Relaxed structures: Fm-3m Ag(111) on Pm-3m YPt3(111)

4 cells of Ag(111) on 1 of YPt3(111), with [1-10] along [10-1]; the film is strained by +0.1% and +0.1% in the plane and +0.1% along its normal. The learned potential PET-MAD placed the film on the substrate, for up to three pairs of terminations. DFT then relaxed up to 6 Å on each side of the interface, with the rest of the substrate held and the rest of the film rigid, and the same atoms of each slab alone.

The interface (Ag20Pt15Y5), relaxed in r2SCAN+rVV10:
40
Lattice="5.7816 0 0 -2.8908 5.007 0 0 0 34.56" pbc="T T F"
Y -0.003 3.342 6.577
Pt 1.435 0.833 6.804
Pt 4.347 0.832 6.804
Pt 2.889 3.358 6.805
Y 0 0.002 9.117
Pt -1.427 2.518 9.109
Pt 1.426 2.517 9.109
Pt 0 4.988 9.109
Pt 0 1.669 11.459
Y 2.891 1.669 11.459
Pt -1.445 4.173 11.459
Pt 1.445 4.173 11.459
Pt 1.461 0.84 13.802
Pt 4.329 0.837 13.798
Pt 2.892 3.319 13.802
Y 0 3.336 13.861
Y -2.887 5.001 16.061
Pt 2.894 0.02 16.21
Pt 1.461 2.491 16.211
Pt 4.318 2.485 16.21
Ag 2.896 1.659 18.546
Ag 0.007 1.686 18.57
Ag -1.411 4.146 18.561
Ag 1.429 4.148 18.57
Ag 1.449 0.825 20.895
Ag 4.338 0.825 20.898
Ag 2.893 3.327 20.895
Ag 0.002 3.328 20.951
Ag 1.434 2.501 23.252
Ag 4.325 2.501 23.252
Ag -0.011 5.004 23.252
Ag 2.88 5.004 23.252
Ag -0.01 1.662 25.601
Ag 2.881 1.662 25.601
Ag -1.456 4.166 25.601
Ag 1.435 4.166 25.601
Ag 1.435 0.831 27.959
Ag 4.326 0.831 27.959
Ag -0.01 3.334 27.959
Ag 2.881 3.334 27.959

The strained slab of Fm-3m Ag(111) alone (Ag20), relaxed in r2SCAN+rVV10:
20
Lattice="5.7816 0 0 -2.8908 5.007 0 0 0 23.04" pbc="T T F"
Ag -0.002 1.661 6.815
Ag 2.889 1.661 6.813
Ag -1.447 4.165 6.814
Ag 1.443 4.165 6.815
Ag 1.446 0.823 9.174
Ag 4.337 0.824 9.174
Ag 0.002 3.326 9.178
Ag 2.892 3.328 9.174
Ag 1.446 2.49 11.52
Ag 4.337 2.49 11.52
Ag 0 4.993 11.52
Ag 2.891 4.993 11.52
Ag 0.002 1.651 13.869
Ag 2.892 1.651 13.869
Ag -1.444 4.155 13.869
Ag 1.447 4.155 13.869
Ag 1.447 0.82 16.227
Ag 4.338 0.82 16.227
Ag 0.002 3.323 16.227
Ag 2.893 3.323 16.227
